Relaxed point defects in Nb6C5 (C2/m)

Each is one defect in a periodic cell, named by the atoms that it adds and removes. Nearby atoms may have rearranged, and its site needn't be the most stable one. Unless it was free, the lattice is the bulk crystal's, which may come from another functional.

One interstitial C atom (C31Nb36), relaxed in r2SCAN with the lattice free:
67
Lattice="0 9.4987 0 8.2364 -4.7493 -0.0092 3.6719 0 -10.3273" pbc="T T T"
Nb 10.026 -1.679 -9.091
Nb 7.443 -0.001 -9.137
Nb 4.531 1.696 -9.094
Nb 10.026 1.677 -9.091
Nb 7.282 3.076 -9.088
Nb 4.7 4.748 -9.136
Nb 10.197 4.748 -9.12
Nb 7.282 6.421 -9.088
Nb 4.531 7.8 -9.094
C 10.997 -3.176 -7.784
C 8.246 -1.566 -7.775
C 8.246 1.564 -7.775
C 5.495 3.174 -7.767
C 10.997 3.174 -7.784
C 5.495 6.323 -7.767
Nb 9.209 -3.078 -6.463
Nb 6.465 -1.679 -6.46
Nb 6.465 1.677 -6.46
Nb 9.209 3.076 -6.463
Nb 3.555 -0.001 -6.405
Nb 9.049 -0.001 -6.414
Nb 3.724 3.051 -6.447
Nb 6.295 4.748 -6.431
Nb 3.724 6.446 -6.447
C 7.336 -3.16 -5.199
C 4.579 -1.566 -5.194
C 10.074 -1.59 -5.202
C 1.843 -0.001 -5.183
C 7.318 -0.001 -5.205
C 4.579 1.563 -5.194
C 10.074 1.588 -5.202
C 7.336 3.158 -5.199
C 4.571 4.748 -5.203
Nb 5.582 -0.001 -3.999
Nb 2.832 4.748 -3.985
Nb 8.202 -1.651 -3.921
Nb 8.202 1.649 -3.921
Nb 2.708 1.666 -3.92
Nb 5.481 3.138 -3.879
Nb 8.295 4.748 -3.937
Nb 5.481 6.358 -3.879
Nb 2.708 7.831 -3.92
C 9.159 -3.185 -2.614
C 6.41 -1.563 -2.612
C 6.41 1.561 -2.612
C 3.66 3.183 -2.609
C 9.159 3.183 -2.614
C 6.41 4.748 -2.612
C 3.66 6.314 -2.609
Nb 7.339 -3.141 -1.344
Nb 4.618 -1.651 -1.303
Nb 4.618 1.649 -1.303
Nb 1.875 3.081 -1.294
Nb 7.339 3.138 -1.344
Nb 4.524 4.748 -1.287
Nb 1.875 6.415 -1.294
Nb 1.751 -0.001 -1.229
Nb 7.238 -0.001 -1.224
C 8.241 -1.566 -0.029
C 0.012 -0.001 -0.012
C 5.501 -0.001 -0.018
C 2.745 1.588 -0.022
C 8.241 1.563 -0.029
C 5.483 3.158 -0.025
C 2.74 4.748 -0.032
C 5.483 6.339 -0.025
C 2.745 7.908 -0.022
